Relaxed structures from a DFT study of these cases:
- PH3 adsorbed on dried amorphous SiO2, with strained, exposed Si and 1.4 free OH per nm²
- the reaction PH3 → PH2* + H* (opening one of the surface's Si-O bonds) on dried amorphous SiO2, with strained, exposed Si and 1.4 free OH per nm²
- the reaction PH3 → PH2* + H* (with the H going to the surface's O, opening one of the surface's Si-O bonds) on dried amorphous SiO2, with strained, exposed Si and 1.4 free OH per nm²
- the reaction O-H* + PH3 → O-PH2* + H2 on dried amorphous SiO2, with strained, exposed Si and 1.4 free OH per nm²

They can include metastable forms and reference structures, such as a clean host or a free molecule. Learned potentials proposed many of the starting structures, and made any amorphous part.

A slab (H11O58PSi29), relaxed in r2SCAN+rVV10 with the first 34 atoms held:
99
Lattice="12.0481 0 0 -0.1842 12.0409 0 0 0 27.5" pbc="T T F"
H 6.495 8.504 6
H 1.397 2.37 6.221
H 5.891 4.253 6.189
H 11.44 11.547 6.236
O 0.269 11.59 6.618
O 0.771 2.226 6.933
O 8.161 3.645 7.092
H 10.634 4.226 7.212
Si 6.606 3.958 7.436
Si 6.571 8.685 7.449
Si 0.771 0.764 7.654
O 7.192 10.182 7.744
H 2.94 4.14 7.884
Si 9.444 3.98 8.027
O 5.941 2.668 8.148
O 7.549 7.546 8.092
O 5.076 8.57 8.086
O 2.237 0.405 8.21
O 6.488 5.182 8.481
O 9.145 0.083 8.704
O 11.695 0.874 8.784
O 9.067 5.368 8.81
O 3.884 10.753 8.875
O 9.703 2.679 8.951
Si 7.654 6.183 8.968
Si 7.948 10.878 9
Si 3.326 0.06 9.346
Si 10.2 1.178 9.301
Si 4.285 9.267 9.312
O 8.806 9.659 9.647
O 2.968 8.441 9.835
O 6.863 11.426 10.101
O 5.329 9.28 10.562
O 2.308 11.819 10.685
Si 2.992 4.278 9.365
O 3.061 5.873 9.538
Si 5.356 2.496 9.631
O 4.486 1.14 9.657
O 4.357 3.693 10.016
O 1.767 3.609 10.218
O 7.376 6.42 10.544
O 6.668 2.605 10.564
Si 2.87 7.039 10.61
O 10.407 1.043 10.879
Si 9.163 9.517 11.246
O 1.421 6.803 11.305
O 10.639 10.074 11.567
O 9.191 3.196 11.696
O 4.113 7.117 11.662
Si 7.109 11.611 11.689
Si 7.71 2.535 11.775
Si 1.368 3.282 11.77
O 9.027 7.995 11.77
O 11.817 3.084 11.871
O 8.069 0.961 11.977
Si 10.472 2.204 12.006
Si 7.739 7.031 11.992
Si 5.052 8.424 11.954
O 8.066 10.379 12.081
Si 2.042 0.271 12.168
O 2.108 1.909 12.257
O 6.47 7.908 12.524
O 0.334 11.862 12.473
O 1.762 4.596 12.685
O 5.837 11.793 12.683
Si 1.201 6.135 12.769
Si 11.36 10.671 12.898
O 4.293 9.359 13.022
O 6.995 3.115 13.077
O 8.06 5.917 13.114
O 11.729 6.104 13.344
O 2.837 11.622 13.269
O 10.382 1.448 13.412
O 0.275 9.476 13.454
O 1.954 7.228 13.742
Si 3.613 10.417 14.037
O 10.204 11.131 13.961
Si 6.285 0.032 14.307
Si 9.392 0.478 14.364
Si 1.205 8.543 14.391
O 7.708 11.675 14.493
Si 7.37 2.741 14.614
Si 8.196 5.729 14.733
O 6.172 1.582 14.881
Si 11.361 6.344 14.931
O 2.458 9.534 14.874
O 4.855 11.133 14.896
O 8.699 1.924 14.98
O 9.758 6.13 15.094
O 7.658 4.249 15.224
H 7.216 7.667 15.252
O 0.06 7.788 15.35
O 7.226 6.751 15.536
O -0.038 5.196 15.887
H 0.86 5.354 16.184
H 11.858 0.427 16.346
P 10.476 0.194 16.435
H 10.27 10.914 16.908
H 10.134 0.932 17.582

A slab (H11O58PSi29), relaxed in r2SCAN+rVV10 with the first 34 atoms held:
99
Lattice="12.0481 0 0 -0.1842 12.0409 0 0 0 27.5" pbc="T T F"
H 6.495 8.504 6
H 1.397 2.37 6.221
H 5.891 4.253 6.189
H 11.44 11.547 6.236
O 0.269 11.59 6.618
O 0.771 2.226 6.933
O 8.161 3.645 7.092
H 10.634 4.226 7.212
Si 6.606 3.958 7.436
Si 6.571 8.685 7.449
Si 0.771 0.764 7.654
O 7.192 10.182 7.744
H 2.94 4.14 7.884
Si 9.444 3.98 8.027
O 5.941 2.668 8.148
O 7.549 7.546 8.092
O 5.076 8.57 8.086
O 2.237 0.405 8.21
O 6.488 5.182 8.481
O 9.145 0.083 8.704
O 11.695 0.874 8.784
O 9.067 5.368 8.81
O 3.884 10.753 8.875
O 9.703 2.679 8.951
Si 7.654 6.183 8.968
Si 7.948 10.878 9
Si 3.326 0.06 9.346
Si 10.2 1.178 9.301
Si 4.285 9.267 9.312
O 8.806 9.659 9.647
O 2.968 8.441 9.835
O 6.863 11.426 10.101
O 5.329 9.28 10.562
O 2.308 11.819 10.685
Si 2.996 4.279 9.363
O 3.071 5.874 9.533
Si 5.357 2.494 9.631
O 4.486 1.139 9.656
O 4.359 3.692 10.017
O 1.767 3.613 10.213
O 7.379 6.417 10.545
O 6.671 2.598 10.56
Si 2.867 7.038 10.605
O 10.41 1.046 10.88
Si 9.158 9.514 11.248
O 1.417 6.793 11.291
O 10.635 10.07 11.569
O 9.192 3.197 11.693
O 4.105 7.118 11.663
Si 7.107 11.611 11.69
Si 7.713 2.532 11.771
Si 1.372 3.286 11.766
O 9.022 7.993 11.774
O 11.82 3.089 11.875
O 8.075 0.959 11.979
Si 10.475 2.208 12.006
Si 7.733 7.031 11.998
Si 5.046 8.425 11.952
O 8.06 10.376 12.081
Si 2.038 0.274 12.165
O 2.109 1.912 12.252
O 6.455 7.894 12.523
O 0.328 11.871 12.464
O 1.767 4.598 12.682
O 5.829 11.802 12.674
Si 1.205 6.138 12.764
Si 11.356 10.678 12.894
O 4.289 9.362 13.021
O 6.994 3.112 13.07
O 8.045 5.908 13.118
O 11.729 6.104 13.332
O 2.827 11.623 13.269
O 10.381 1.469 13.422
O 0.271 9.493 13.468
O 1.951 7.246 13.721
O 10.198 11.15 13.948
Si 3.606 10.419 14.036
Si 6.274 0.037 14.299
Si 9.38 0.487 14.356
Si 1.202 8.546 14.392
O 7.698 11.692 14.478
Si 7.362 2.743 14.609
Si 8.217 5.736 14.734
O 6.164 1.588 14.878
Si 11.382 6.342 14.924
O 2.456 9.535 14.877
O 4.846 11.142 14.891
O 8.698 1.937 14.987
O 9.781 6.08 15.099
O 7.63 4.259 15.215
O 0.054 7.785 15.342
H 6.445 6.885 15.454
O 7.399 6.871 15.552
H 11.747 4.385 15.895
O 0.099 5.256 15.865
P 10.356 0.044 16.455
H 11.748 0.231 16.461
H 10.074 10.731 16.814
H 9.987 0.699 17.645

A slab (H11O58PSi29), relaxed in r2SCAN+rVV10 with the first 34 atoms held:
99
Lattice="12.0481 0 0 -0.1842 12.0409 0 0 0 27.5" pbc="T T F"
H 6.495 8.504 6
H 1.397 2.37 6.221
H 5.891 4.253 6.189
H 11.44 11.547 6.236
O 0.269 11.59 6.618
O 0.771 2.226 6.933
O 8.161 3.645 7.092
H 10.634 4.226 7.212
Si 6.606 3.958 7.436
Si 6.571 8.685 7.449
Si 0.771 0.764 7.654
O 7.192 10.182 7.744
H 2.94 4.14 7.884
Si 9.444 3.98 8.027
O 5.941 2.668 8.148
O 7.549 7.546 8.092
O 5.076 8.57 8.086
O 2.237 0.405 8.21
O 6.488 5.182 8.481
O 9.145 0.083 8.704
O 11.695 0.874 8.784
O 9.067 5.368 8.81
O 3.884 10.753 8.875
O 9.703 2.679 8.951
Si 7.654 6.183 8.968
Si 7.948 10.878 9
Si 3.326 0.06 9.346
Si 10.2 1.178 9.301
Si 4.285 9.267 9.312
O 8.806 9.659 9.647
O 2.968 8.441 9.835
O 6.863 11.426 10.101
O 5.329 9.28 10.562
O 2.308 11.819 10.685
Si 2.983 4.295 9.356
O 3.076 5.887 9.521
Si 5.342 2.504 9.635
O 4.484 1.142 9.652
O 4.338 3.697 10.007
O 1.751 3.641 10.21
O 6.597 2.636 10.644
O 7.395 6.402 10.553
Si 2.867 7.04 10.605
O 10.462 1.076 10.869
O 1.413 6.79 11.276
Si 9.109 9.525 11.275
O 9.171 3.243 11.544
O 4.101 7.122 11.666
O 10.525 10.167 11.719
Si 7.069 11.621 11.682
Si 7.735 2.516 11.76
Si 1.373 3.325 11.768
O 9.016 7.996 11.784
O 8.115 0.936 11.87
Si 10.459 2.297 11.922
O 11.814 3.156 11.88
Si 7.742 7.005 12.015
Si 5.053 8.42 11.957
O 7.955 10.337 12.085
Si 2.028 0.292 12.16
O 2.094 1.933 12.236
O 6.459 7.872 12.524
O 0.308 11.919 12.489
O 5.79 11.922 12.643
O 1.787 4.626 12.685
Si 1.208 6.167 12.765
O 4.314 9.388 13.013
Si 11.335 10.76 13.001
O 8.077 5.897 13.148
O 7.213 2.977 13.19
O 10.218 1.59 13.335
O 11.739 6.113 13.336
O 2.821 11.636 13.254
O 0.231 9.567 13.551
O 1.938 7.312 13.686
Si 3.605 10.432 14.025
O 10.251 11.326 14.135
Si 9.324 0.519 14.218
Si 6.256 0.078 14.277
O 7.689 11.706 14.32
Si 1.192 8.581 14.418
Si 7.53 2.65 14.751
Si 8.273 5.686 14.769
Si 11.425 6.341 14.943
O 2.465 9.561 14.87
O 4.849 11.172 14.864
O 6.25 1.576 14.982
O 9.816 6.13 15.107
H 0.665 0.796 15.155
O 8.813 1.742 15.235
H 2.387 1.959 15.266
O 7.843 4.168 15.278
O 0.066 7.801 15.354
H 7.342 7.578 15.517
O 7.257 6.627 15.604
P 1.039 2.053 15.688
H 0.086 4.333 15.726
O 0.181 5.287 15.86
H 1.294 1.549 16.987

A slab (H11O58PSi29), relaxed in r2SCAN+rVV10 with the first 34 atoms held:
99
Lattice="12.0481 0 0 -0.1842 12.0409 0 0 0 27.5" pbc="T T F"
H 6.495 8.504 6
H 1.397 2.37 6.221
H 5.891 4.253 6.189
H 11.44 11.547 6.236
O 0.269 11.59 6.618
O 0.771 2.226 6.933
O 8.161 3.645 7.092
H 10.634 4.226 7.212
Si 6.606 3.958 7.436
Si 6.571 8.685 7.449
Si 0.771 0.764 7.654
O 7.192 10.182 7.744
H 2.94 4.14 7.884
Si 9.444 3.98 8.027
O 5.941 2.668 8.148
O 7.549 7.546 8.092
O 5.076 8.57 8.086
O 2.237 0.405 8.21
O 6.488 5.182 8.481
O 9.145 0.083 8.704
O 11.695 0.874 8.784
O 9.067 5.368 8.81
O 3.884 10.753 8.875
O 9.703 2.679 8.951
Si 7.654 6.183 8.968
Si 7.948 10.878 9
Si 3.326 0.06 9.346
Si 10.2 1.178 9.301
Si 4.285 9.267 9.312
O 8.806 9.659 9.647
O 2.968 8.441 9.835
O 6.863 11.426 10.101
O 5.329 9.28 10.562
O 2.308 11.819 10.685
Si 2.978 4.292 9.353
O 3.067 5.884 9.523
Si 5.34 2.505 9.634
O 4.483 1.143 9.652
O 4.333 3.697 10.008
O 1.744 3.634 10.198
O 6.591 2.644 10.647
O 7.399 6.398 10.555
Si 2.86 7.041 10.601
O 10.463 1.076 10.869
O 1.399 6.803 11.264
Si 9.108 9.523 11.278
O 9.168 3.245 11.544
O 4.091 7.12 11.668
O 10.524 10.164 11.726
Si 7.07 11.622 11.682
Si 7.732 2.517 11.758
Si 1.367 3.319 11.756
O 9.014 7.993 11.785
O 8.116 0.938 11.859
Si 10.455 2.297 11.92
O 11.808 3.16 11.874
Si 7.742 7.002 12.02
Si 5.051 8.417 11.954
O 7.953 10.337 12.084
Si 2.029 0.292 12.162
O 2.091 1.934 12.229
O 6.449 7.856 12.519
O 0.312 11.911 12.495
O 5.792 11.926 12.643
O 1.778 4.632 12.662
Si 1.198 6.171 12.748
O 4.313 9.387 13.008
Si 11.335 10.757 13.009
O 7.208 2.971 13.19
O 8.072 5.886 13.15
O 10.219 1.596 13.336
O 11.738 6.122 13.338
O 2.823 11.636 13.255
O 0.224 9.554 13.56
O 1.945 7.305 13.674
H 4.252 4.893 13.783
Si 3.612 10.434 14.022
O 10.258 11.331 14.14
Si 9.331 0.522 14.224
Si 6.261 0.076 14.278
O 7.695 11.718 14.313
Si 1.203 8.577 14.414
Si 7.532 2.648 14.751
Si 8.276 5.703 14.774
Si 11.423 6.341 14.943
O 2.474 9.553 14.865
O 4.852 11.173 14.863
O 6.255 1.574 14.99
P 4.416 5.262 15.14
O 9.828 6.096 15.118
O 8.821 1.749 15.239
O 7.827 4.173 15.274
H 3.032 5.311 15.428
O 0.102 7.774 15.364
H 4.58 3.929 15.593
H 6.439 6.597 15.622
O 7.394 6.763 15.604
O 0.165 5.246 15.847
H 11.791 4.394 15.975

A slab (H11O58PSi29), relaxed in r2SCAN+rVV10 with the first 34 atoms held:
99
Lattice="12.0481 0 0 -0.1842 12.0409 0 0 0 27.5" pbc="T T F"
H 6.495 8.504 6
H 1.397 2.37 6.221
H 5.891 4.253 6.189
H 11.44 11.547 6.236
O 0.269 11.59 6.618
O 0.771 2.226 6.933
O 8.161 3.645 7.092
H 10.634 4.226 7.212
Si 6.606 3.958 7.436
Si 6.571 8.685 7.449
Si 0.771 0.764 7.654
O 7.192 10.182 7.744
H 2.94 4.14 7.884
Si 9.444 3.98 8.027
O 5.941 2.668 8.148
O 7.549 7.546 8.092
O 5.076 8.57 8.086
O 2.237 0.405 8.21
O 6.488 5.182 8.481
O 9.145 0.083 8.704
O 11.695 0.874 8.784
O 9.067 5.368 8.81
O 3.884 10.753 8.875
O 9.703 2.679 8.951
Si 7.654 6.183 8.968
Si 7.948 10.878 9
Si 3.326 0.06 9.346
Si 10.2 1.178 9.301
Si 4.285 9.267 9.312
O 8.806 9.659 9.647
O 2.968 8.441 9.835
O 6.863 11.426 10.101
O 5.329 9.28 10.562
O 2.308 11.819 10.685
Si 2.993 4.279 9.364
O 3.064 5.873 9.538
Si 5.356 2.495 9.631
O 4.486 1.14 9.656
O 4.357 3.693 10.016
O 1.767 3.61 10.216
O 7.377 6.418 10.544
O 6.669 2.604 10.561
Si 2.87 7.039 10.609
O 10.407 1.045 10.879
Si 9.163 9.517 11.246
O 1.42 6.801 11.3
O 10.638 10.075 11.572
O 9.191 3.198 11.694
O 4.112 7.118 11.662
Si 7.109 11.612 11.689
Si 7.711 2.535 11.772
Si 1.369 3.282 11.768
O 9.027 7.995 11.771
O 11.818 3.088 11.871
O 8.07 0.962 11.977
Si 10.472 2.208 12.005
Si 7.738 7.032 11.993
Si 5.051 8.425 11.954
O 8.065 10.379 12.081
Si 2.041 0.271 12.168
O 2.108 1.909 12.253
O 6.469 7.909 12.522
O 0.334 11.862 12.475
O 1.766 4.596 12.683
O 5.838 11.794 12.683
Si 1.203 6.135 12.766
Si 11.356 10.674 12.905
O 4.294 9.361 13.022
O 6.992 3.117 13.072
O 8.057 5.918 13.117
O 11.73 6.099 13.342
O 2.837 11.623 13.268
O 10.382 1.455 13.412
O 0.269 9.477 13.461
O 1.953 7.23 13.738
Si 3.612 10.417 14.037
O 10.202 11.139 13.963
Si 6.285 0.032 14.306
Si 9.401 0.469 14.356
Si 1.203 8.543 14.392
O 7.709 11.68 14.495
Si 7.363 2.745 14.609
Si 8.197 5.728 14.735
O 6.169 1.583 14.88
Si 11.363 6.338 14.929
O 2.457 9.533 14.873
O 4.855 11.134 14.896
O 8.697 1.931 14.973
O 9.761 6.119 15.092
O 7.647 4.251 15.223
H 7.272 7.678 15.305
O 0.063 7.779 15.35
O 7.232 6.75 15.544
O -0.033 5.189 15.883
H 0.864 5.352 16.181
P 10.361 0.49 16.511
H 11.15 1.637 16.697
H 11.028 11.51 16.967
H 9.453 0.61 17.575

A slab (H11O58PSi29), relaxed in r2SCAN+rVV10 with the first 34 atoms held:
99
Lattice="12.0481 0 0 -0.1842 12.0409 0 0 0 27.5" pbc="T T F"
H 6.495 8.504 6
H 1.397 2.37 6.221
H 5.891 4.253 6.189
H 11.44 11.547 6.236
O 0.269 11.59 6.618
O 0.771 2.226 6.933
O 8.161 3.645 7.092
H 10.634 4.226 7.212
Si 6.606 3.958 7.436
Si 6.571 8.685 7.449
Si 0.771 0.764 7.654
O 7.192 10.182 7.744
H 2.94 4.14 7.884
Si 9.444 3.98 8.027
O 5.941 2.668 8.148
O 7.549 7.546 8.092
O 5.076 8.57 8.086
O 2.237 0.405 8.21
O 6.488 5.182 8.481
O 9.145 0.083 8.704
O 11.695 0.874 8.784
O 9.067 5.368 8.81
O 3.884 10.753 8.875
O 9.703 2.679 8.951
Si 7.654 6.183 8.968
Si 7.948 10.878 9
Si 3.326 0.06 9.346
Si 10.2 1.178 9.301
Si 4.285 9.267 9.312
O 8.806 9.659 9.647
O 2.968 8.441 9.835
O 6.863 11.426 10.101
O 5.329 9.28 10.562
O 2.308 11.819 10.685
Si 2.983 4.295 9.356
O 3.077 5.887 9.521
Si 5.342 2.504 9.635
O 4.484 1.142 9.652
O 4.338 3.697 10.007
O 1.75 3.643 10.209
O 6.598 2.635 10.644
O 7.395 6.403 10.553
Si 2.867 7.04 10.605
O 10.462 1.076 10.869
O 1.413 6.79 11.276
Si 9.111 9.525 11.275
O 9.171 3.243 11.545
O 4.101 7.122 11.667
O 10.527 10.168 11.718
Si 7.069 11.621 11.682
Si 7.735 2.516 11.76
Si 1.374 3.325 11.767
O 9.017 7.996 11.784
O 8.116 0.936 11.871
Si 10.459 2.296 11.923
O 11.815 3.155 11.88
Si 7.742 7.005 12.015
Si 5.053 8.42 11.957
O 7.956 10.337 12.084
Si 2.028 0.292 12.16
O 2.095 1.933 12.233
O 6.459 7.872 12.524
O 0.309 11.92 12.493
O 5.79 11.92 12.642
O 1.788 4.625 12.685
Si 1.208 6.166 12.765
O 4.314 9.388 13.012
Si 11.335 10.76 13.002
O 8.076 5.897 13.148
O 7.211 2.977 13.189
O 10.219 1.588 13.334
O 11.739 6.113 13.336
O 2.822 11.637 13.254
O 0.23 9.565 13.549
O 1.938 7.312 13.686
Si 3.604 10.433 14.025
O 10.25 11.323 14.134
Si 9.323 0.518 14.218
Si 6.256 0.077 14.277
O 7.688 11.704 14.321
Si 1.192 8.58 14.418
Si 7.529 2.65 14.75
Si 8.271 5.686 14.768
Si 11.423 6.341 14.944
O 2.464 9.562 14.869
O 4.849 11.172 14.864
O 6.25 1.575 14.98
H 2.303 1.909 15.146
O 9.814 6.131 15.106
O 8.812 1.741 15.233
H 0.572 0.757 15.293
O 7.844 4.168 15.277
O 0.067 7.799 15.354
H 7.337 7.577 15.516
O 7.253 6.626 15.603
P 1.005 2.044 15.696
H 0.061 4.332 15.742
O 0.176 5.285 15.862
H 1.389 1.631 16.995

A slab (H11O58PSi29), relaxed in r2SCAN+rVV10 with the first 34 atoms held:
99
Lattice="12.0481 0 0 -0.1842 12.0409 0 0 0 27.5" pbc="T T F"
H 6.495 8.504 6
H 1.397 2.37 6.221
H 5.891 4.253 6.189
H 11.44 11.547 6.236
O 0.269 11.59 6.618
O 0.771 2.226 6.933
O 8.161 3.645 7.092
H 10.634 4.226 7.212
Si 6.606 3.958 7.436
Si 6.571 8.685 7.449
Si 0.771 0.764 7.654
O 7.192 10.182 7.744
H 2.94 4.14 7.884
Si 9.444 3.98 8.027
O 5.941 2.668 8.148
O 7.549 7.546 8.092
O 5.076 8.57 8.086
O 2.237 0.405 8.21
O 6.488 5.182 8.481
O 9.145 0.083 8.704
O 11.695 0.874 8.784
O 9.067 5.368 8.81
O 3.884 10.753 8.875
O 9.703 2.679 8.951
Si 7.654 6.183 8.968
Si 7.948 10.878 9
Si 3.326 0.06 9.346
Si 10.2 1.178 9.301
Si 4.285 9.267 9.312
O 8.806 9.659 9.647
O 2.968 8.441 9.835
O 6.863 11.426 10.101
O 5.329 9.28 10.562
O 2.308 11.819 10.685
Si 2.931 4.262 9.374
Si 5.337 2.516 9.624
O 3.019 5.857 9.559
O 4.497 1.136 9.661
O 4.298 3.675 10.017
O 1.699 3.567 10.219
O 6.663 2.737 10.52
O 7.391 6.424 10.545
Si 2.879 7.039 10.625
O 10.373 1.01 10.887
Si 9.22 9.562 11.23
O 1.47 6.774 11.379
O 10.753 9.975 11.508
Si 7.687 2.655 11.743
O 9.219 3.21 11.744
O 4.141 7.13 11.656
O 9.031 8.047 11.737
Si 7.138 11.677 11.681
Si 1.343 3.205 11.784
O 7.977 1.082 11.928
O 11.807 2.936 12.007
Si 7.765 7.073 11.974
Si 5.075 8.436 11.955
Si 10.41 2.115 12.067
O 8.213 10.532 12.077
Si 2.07 0.231 12.179
O 2.123 1.857 12.259
O 6.496 7.932 12.514
O 0.387 11.748 12.495
O 1.798 4.497 12.681
O 5.853 11.815 12.675
Si 1.3 6.044 12.822
Si 11.653 10.363 12.801
O 6.953 3.332 12.991
O 8.136 5.991 13.105
O 0.7 9.194 13.088
O 4.376 9.376 13.054
O 2.881 11.604 13.264
O 11.823 6.034 13.385
O 10.183 1.294 13.455
O 2.143 7.035 13.827
Si 3.668 10.43 14.054
O 10.707 10.548 14.112
H 9.874 8.353 14.161
Si 6.202 0.216 14.273
Si 1.412 8.416 14.334
H 8.503 9.794 14.413
Si 7.165 3.046 14.567
O 7.629 12.006 14.55
Si 9.169 0.927 14.693
Si 8.246 5.896 14.728
O 6.037 1.804 14.761
O 2.562 9.485 14.879
O 4.853 11.254 14.9
Si 11.45 6.342 14.957
P 9.755 9.491 15.003
O 8.557 2.393 15.055
O 9.841 6.034 15.112
O 7.357 4.565 15.183
O 0.164 7.81 15.251
O 7.606 7.184 15.478
H 6.652 7.278 15.475
H 9.964 0.388 15.79
O 0.15 5.341 15.988
H 11.738 4.532 16.219

A slab (H9O58PSi29), relaxed in r2SCAN+rVV10 with the first 34 atoms held:
97
Lattice="12.0481 0 0 -0.1842 12.0409 0 0 0 27.5" pbc="T T F"
H 6.495 8.504 6
H 1.397 2.37 6.221
H 5.891 4.253 6.189
H 11.44 11.547 6.235
O 0.269 11.591 6.618
O 0.771 2.226 6.933
O 8.161 3.645 7.092
H 10.633 4.226 7.212
Si 6.606 3.958 7.436
Si 6.571 8.685 7.449
Si 0.771 0.764 7.654
O 7.192 10.182 7.743
H 2.94 4.14 7.884
Si 9.444 3.98 8.027
O 5.941 2.668 8.148
O 7.549 7.546 8.092
O 5.076 8.57 8.086
O 2.237 0.405 8.21
O 6.488 5.182 8.481
O 9.145 0.083 8.704
O 11.695 0.874 8.784
O 9.067 5.368 8.81
O 3.884 10.753 8.875
O 9.703 2.679 8.951
Si 7.654 6.183 8.968
Si 7.948 10.878 9
Si 3.326 0.06 9.347
Si 10.2 1.178 9.301
Si 4.285 9.267 9.312
O 8.806 9.659 9.647
O 2.968 8.441 9.835
O 6.863 11.426 10.101
O 5.329 9.28 10.562
O 2.308 11.819 10.685
Si 3.061 4.285 9.36
O 3.141 5.878 9.519
O 4.479 1.135 9.641
Si 5.376 2.46 9.633
O 4.426 3.692 10.028
O 1.834 3.62 10.2
O 7.364 6.397 10.544
O 6.689 2.389 10.582
Si 2.867 7.03 10.592
O 10.389 1.057 10.876
O 1.397 6.755 11.222
Si 9.115 9.493 11.257
O 9.152 3.201 11.592
O 10.555 10.102 11.627
O 11.816 3.174 11.738
Si 1.382 3.316 11.738
O 4.082 7.119 11.672
Si 7.048 11.571 11.706
Si 7.725 2.482 11.792
O 9 7.967 11.765
Si 10.491 2.292 11.925
Si 7.707 7.006 12.001
Si 5.023 8.423 11.958
O 7.967 10.31 12.078
Si 1.989 0.279 12.152
O 8.146 0.879 12.165
O 2.058 1.918 12.238
O 0.268 11.893 12.433
O 6.434 7.878 12.515
O 5.74 11.871 12.611
O 1.755 4.619 12.666
Si 1.161 6.155 12.718
Si 11.27 10.756 12.939
O 4.261 9.379 13.003
O 7.007 3.08 13.072
O 8.025 5.885 13.12
O 11.687 6.087 13.287
O 2.752 11.609 13.255
O 10.354 1.616 13.352
O 1.863 7.322 13.629
O 0.128 9.579 13.59
O 10.064 11.316 13.917
Si 9.167 0.556 13.964
Si 3.534 10.407 14.024
Si 6.173 0.042 14.272
Si 1.113 8.568 14.396
O 7.578 11.661 14.386
H 8.247 8.671 14.502
Si 7.328 2.703 14.63
Si 8.199 5.681 14.734
O 6.099 1.592 14.869
O 8.653 1.828 14.933
Si 11.364 6.29 14.896
O 2.393 9.528 14.857
O 4.758 11.162 14.858
O 9.764 6.025 15.081
O 7.641 4.203 15.225
O 0.012 7.734 15.324
O 7.278 6.752 15.527
P 7.411 8.401 15.629
O 0.111 5.2 15.795
H 11.781 4.322 15.869
H 8.533 8.488 16.509

A slab (H11O58PSi29), relaxed in r2SCAN+rVV10 with the first 34 atoms held:
99
Lattice="12.0481 0 0 -0.1842 12.0409 0 0 0 27.5" pbc="T T F"
H 6.495 8.504 6
H 1.397 2.37 6.221
H 5.891 4.253 6.189
H 11.44 11.547 6.236
O 0.269 11.59 6.618
O 0.771 2.226 6.933
O 8.161 3.645 7.092
H 10.634 4.226 7.212
Si 6.606 3.958 7.436
Si 6.571 8.685 7.449
Si 0.771 0.764 7.654
O 7.192 10.182 7.744
H 2.94 4.14 7.884
Si 9.444 3.98 8.027
O 5.941 2.668 8.148
O 7.549 7.546 8.092
O 5.076 8.57 8.086
O 2.237 0.405 8.21
O 6.488 5.182 8.481
O 9.145 0.083 8.704
O 11.695 0.874 8.784
O 9.067 5.368 8.81
O 3.884 10.753 8.875
O 9.703 2.679 8.951
Si 7.654 6.183 8.968
Si 7.948 10.878 9
Si 3.326 0.06 9.346
Si 10.2 1.178 9.301
Si 4.285 9.267 9.312
O 8.806 9.659 9.647
O 2.968 8.441 9.835
O 6.863 11.426 10.101
O 5.329 9.28 10.562
O 2.308 11.819 10.685
Si 2.992 4.279 9.365
O 3.062 5.873 9.538
Si 5.356 2.496 9.631
O 4.486 1.14 9.657
O 4.357 3.693 10.016
O 1.766 3.61 10.217
O 7.377 6.419 10.544
O 6.668 2.605 10.564
Si 2.87 7.039 10.609
O 10.407 1.043 10.879
Si 9.162 9.517 11.246
O 1.421 6.803 11.303
O 10.638 10.075 11.567
O 9.192 3.196 11.697
O 4.113 7.117 11.661
Si 7.109 11.611 11.689
Si 7.71 2.535 11.775
Si 1.368 3.282 11.769
O 9.027 7.995 11.771
O 11.818 3.083 11.873
O 8.069 0.961 11.977
Si 10.472 2.204 12.007
Si 7.739 7.031 11.993
Si 5.052 8.424 11.954
O 8.065 10.378 12.081
Si 2.042 0.272 12.167
O 2.11 1.91 12.255
O 6.47 7.909 12.523
O 0.334 11.865 12.473
O 1.763 4.597 12.684
O 5.836 11.793 12.682
Si 1.202 6.136 12.768
Si 11.36 10.673 12.898
O 4.293 9.36 13.022
O 6.995 3.115 13.077
O 8.058 5.918 13.116
O 11.729 6.104 13.343
O 2.836 11.623 13.269
O 10.38 1.447 13.412
O 0.276 9.479 13.453
O 1.953 7.229 13.741
Si 3.612 10.417 14.037
O 10.204 11.131 13.961
Si 6.283 0.031 14.305
Si 9.391 0.478 14.363
Si 1.204 8.544 14.39
O 7.706 11.675 14.492
Si 7.37 2.741 14.614
Si 8.198 5.727 14.735
O 6.17 1.582 14.88
Si 11.362 6.344 14.93
O 2.457 9.535 14.874
O 4.854 11.133 14.896
O 8.699 1.923 14.981
O 9.76 6.126 15.093
O 7.656 4.248 15.224
H 7.243 7.67 15.279
O 0.058 7.79 15.348
O 7.229 6.748 15.541
O -0.032 5.2 15.886
H 0.866 5.358 16.181
H 11.847 0.395 16.346
P 10.463 0.173 16.438
H 10.248 10.893 16.909
H 10.132 0.912 17.588
